Relaxed surfaces of Y4WN4 (P4/nmm)

Miller indices refer to the conventional cell with roughly a = 3.5 Å, c = 22.4 Å. A slab's termination, or an adsorbate's site, needn't be the most stable one. Unless it was free, the lattice is the bulk crystal's, which may come from another functional.

A (001) slab (8 N, 2 W and 8 Y atoms), relaxed in r2SCAN:
18
Lattice="3.4528 0 0 0 3.4528 0 0 0 35.2592" pbc="T T F"
Y 0.863 0.863 7.717
N 2.59 2.59 7.757
N 0.863 0.863 10.087
Y 2.59 2.59 10.099
Y 0.863 0.863 12.532
N 2.59 2.59 12.564
N 0.863 0.863 15.01
Y 2.59 2.59 14.961
W 0.863 0.863 17.082
W 2.59 2.59 18.177
N 2.59 2.59 20.249
Y 0.863 0.863 20.298
N 0.863 0.863 22.695
Y 2.59 2.59 22.727
Y 0.863 0.863 25.16
N 2.59 2.59 25.172
N 0.863 0.863 27.502
Y 2.59 2.59 27.542

A (110) slab (40 N, 10 W and 40 Y atoms), relaxed in r2SCAN:
90
Lattice="4.883 0 0 0 22.4006 0 0 0 25.066" pbc="T T F"
Y 0 8.497 7.641
Y 2.441 13.903 7.641
N 0 1.226 7.732
Y 2.441 1.212 7.704
Y 0 3.639 7.707
N 2.441 3.69 7.729
Y 2.441 6.038 7.703
N 0 6.144 7.715
N 2.441 8.645 7.707
N 0 13.755 7.707
N 2.441 16.257 7.715
Y 0 16.363 7.703
N 0 18.711 7.729
Y 2.441 18.761 7.707
Y 0 21.188 7.704
N 2.441 21.174 7.732
W 2.441 10.608 7.814
W 0 11.793 7.814
N 2.441 6.109 10.044
N 0 16.292 10.044
Y 0 1.221 10.093
N 2.441 1.222 10.057
N 0 3.661 10.055
Y 2.441 3.656 10.096
Y 0 6.101 10.086
N 0 8.54 10.056
Y 2.441 8.506 10.12
W 0 10.634 10.129
W 2.441 11.766 10.129
Y 0 13.894 10.12
N 2.441 13.861 10.056
Y 2.441 16.3 10.086
Y 0 18.745 10.096
N 2.441 18.74 10.055
N 0 21.178 10.057
Y 2.441 21.179 10.093
N 0 1.219 12.533
Y 2.441 1.22 12.533
Y 0 3.667 12.533
N 2.441 3.668 12.533
N 0 6.101 12.533
Y 2.441 6.087 12.533
Y 0 8.515 12.533
N 2.441 8.554 12.533
W 2.441 10.648 12.533
W 0 11.752 12.533
N 0 13.846 12.533
Y 2.441 13.886 12.533
Y 0 16.314 12.533
N 2.441 16.299 12.533
N 0 18.733 12.533
Y 2.441 18.734 12.533
Y 0 21.181 12.533
N 2.441 21.182 12.533
Y 2.441 8.506 14.946
W 0 10.634 14.937
W 2.441 11.766 14.937
Y 0 13.894 14.946
Y 0 1.221 14.973
N 2.441 1.222 15.009
N 0 3.661 15.011
Y 2.441 3.656 14.97
Y 0 6.101 14.98
N 2.441 6.109 15.022
N 0 8.54 15.01
N 2.441 13.861 15.01
N 0 16.292 15.022
Y 2.441 16.3 14.98
Y 0 18.745 14.97
N 2.441 18.74 15.011
N 0 21.178 15.009
Y 2.441 21.179 14.973
N 0 1.226 17.334
N 2.441 3.69 17.337
W 2.441 10.608 17.252
W 0 11.793 17.252
N 0 18.711 17.337
N 2.441 21.174 17.334
Y 2.441 1.212 17.362
Y 0 3.639 17.359
Y 2.441 6.038 17.363
N 0 6.144 17.351
Y 0 8.497 17.425
N 2.441 8.645 17.359
N 0 13.755 17.359
Y 2.441 13.903 17.425
N 2.441 16.257 17.351
Y 0 16.363 17.363
Y 2.441 18.761 17.359
Y 0 21.188 17.362
